Relaxed structures: P63mc BeO(10-10) on R-3m LaCuO2(01-12)

6 cells of BeO(10-10) on 3 of LaCuO2(01-12), with [2-423] along [20-2-1]; the film is strained by +3.8% and −4.8% in the plane and +0.2% along its normal. The learned potential PET-MAD placed the film on the substrate, for up to three pairs of terminations. DFT then relaxed up to 6 Å on each side of the interface, with the rest of the substrate held and the rest of the film rigid, and the same atoms of each slab alone.

The strained slab of P63mc BeO(10-10) alone (84 Be and 84 O atoms), relaxed in r2SCAN+rVV10:
168
Lattice="3.8319 6.0539 0 -7.6638 6.0539 0 0 0 28" pbc="T T F"
O -1.95 2.644 6.646
O 0.605 3.653 6.646
O -5.781 5.671 6.646
O -3.227 6.68 6.646
O -0.672 7.689 6.646
O -4.504 10.716 6.646
Be -1.512 1.236 6.875
Be 1.042 2.245 6.875
Be -5.344 4.263 6.875
Be -2.79 5.272 6.875
Be -0.235 6.281 6.875
Be -4.067 9.308 6.875
Be -0.841 3.623 7.283
Be 1.714 4.631 7.283
Be -4.673 6.649 7.283
Be -2.118 7.659 7.283
Be 0.436 8.668 7.283
Be -3.396 11.694 7.283
O -0.023 1.152 7.367
O -3.855 4.179 7.367
O -1.301 5.188 7.367
O 1.254 6.197 7.367
O -5.133 8.215 7.367
O -2.578 9.224 7.367
Be -0.196 1.63 8.985
O -0.674 3.162 8.954
O 1.88 4.171 8.954
Be -4.028 4.656 8.985
Be -1.473 5.666 8.985
O -4.506 6.189 8.954
Be 1.081 6.674 8.985
O -1.951 7.198 8.954
O 0.603 8.207 8.954
Be -5.305 8.692 8.985
Be -2.751 9.702 8.985
O -3.229 11.234 8.954
Be -2.11 3.122 9.706
Be 0.445 4.13 9.706
O -2.585 4.679 9.716
Be 3 5.14 9.706
O -0.031 5.688 9.716
Be -5.941 6.148 9.706
O 2.524 6.697 9.716
Be -3.387 7.157 9.706
O -6.417 7.706 9.716
Be -0.832 8.166 9.706
O -3.863 8.715 9.716
O -1.308 9.724 9.716
Be 1.082 2.124 11.278
O -1.949 2.662 11.279
O 0.605 3.671 11.279
Be -2.75 5.151 11.278
O -5.781 5.689 11.279
Be -0.195 6.16 11.278
O -3.227 6.698 11.279
Be 2.359 7.169 11.278
O -0.672 7.707 11.279
Be -4.027 9.187 11.278
Be -1.473 10.196 11.278
O -4.504 10.734 11.279
O -0.034 1.148 12.052
Be -0.834 3.638 12.053
O -3.866 4.175 12.052
Be 1.721 4.647 12.053
O -1.312 5.184 12.052
O 1.243 6.193 12.052
Be -4.665 6.665 12.053
Be -2.111 7.674 12.053
O -5.143 8.211 12.052
Be 0.444 8.683 12.053
O -2.589 9.22 12.052
Be -3.388 11.71 12.053
Be -0.195 1.619 13.611
O -0.672 3.166 13.613
O 1.882 4.175 13.613
Be -4.027 4.646 13.611
Be -1.473 5.655 13.611
O -4.504 6.193 13.613
Be 1.082 6.664 13.611
O -1.949 7.202 13.613
O 0.605 8.211 13.613
Be -5.304 8.682 13.611
Be -2.75 9.691 13.611
O -3.227 11.238 13.613
Be -2.111 3.133 14.387
Be 0.444 4.142 14.387
O -2.589 4.68 14.386
Be 2.998 5.151 14.387
O -0.034 5.689 14.386
Be -5.943 6.16 14.387
O 2.52 6.698 14.386
Be -3.388 7.169 14.387
O -6.421 7.706 14.386
Be -0.834 8.178 14.387
O -3.866 8.716 14.386
O -1.311 9.725 14.386
Be 1.082 2.124 15.945
O -1.949 2.662 15.947
O 0.605 3.671 15.947
Be -2.75 5.151 15.945
O -5.781 5.689 15.947
Be -0.195 6.16 15.945
O -3.227 6.698 15.947
Be 2.359 7.169 15.945
O -0.672 7.707 15.947
Be -4.027 9.187 15.945
Be -1.473 10.196 15.945
O -4.504 10.734 15.947
O -0.034 1.148 16.72
Be -0.834 3.638 16.721
O -3.866 4.175 16.72
Be 1.721 4.647 16.721
O -1.312 5.184 16.72
O 1.243 6.193 16.72
Be -4.665 6.665 16.721
Be -2.111 7.674 16.721
O -5.143 8.211 16.72
Be 0.444 8.683 16.721
O -2.589 9.22 16.72
Be -3.388 11.71 16.721
Be -0.194 1.609 18.288
O -0.667 3.163 18.278
O 1.887 4.172 18.278
Be -4.026 4.636 18.288
Be -1.471 5.645 18.288
O -4.499 6.19 18.278
Be 1.083 6.654 18.288
O -1.945 7.199 18.278
O 0.61 8.208 18.278
Be -5.303 8.672 18.288
Be -2.749 9.681 18.288
O -3.222 11.235 18.278
Be -2.112 3.142 19.005
Be 0.443 4.151 19.005
O -2.589 4.674 19.04
Be 2.997 5.16 19.005
O -0.034 5.683 19.04
Be -5.944 6.169 19.005
O 2.52 6.692 19.04
Be -3.389 7.178 19.005
O -6.42 7.701 19.04
Be -0.835 8.187 19.005
O -3.866 8.71 19.04
O -1.311 9.719 19.04
O -1.933 2.66 20.619
O 0.621 3.669 20.619
O -5.765 5.687 20.619
O -3.211 6.696 20.619
O -0.656 7.705 20.619
O -4.488 10.732 20.619
Be 1.078 2.105 20.7
Be -2.754 5.132 20.7
Be -0.199 6.141 20.7
Be 2.355 7.15 20.7
Be -4.031 9.168 20.7
Be -1.476 10.177 20.7
Be -3.424 2.745 21.106
Be -0.869 3.754 21.106
Be 1.685 4.763 21.106
Be -7.256 5.772 21.106
Be -4.701 6.781 21.106
Be -2.146 7.79 21.106
O -0.03 1.127 21.343
O -3.862 4.154 21.343
O -1.308 5.163 21.343
O 1.247 6.172 21.343
O -5.14 8.19 21.343
O -2.585 9.199 21.343
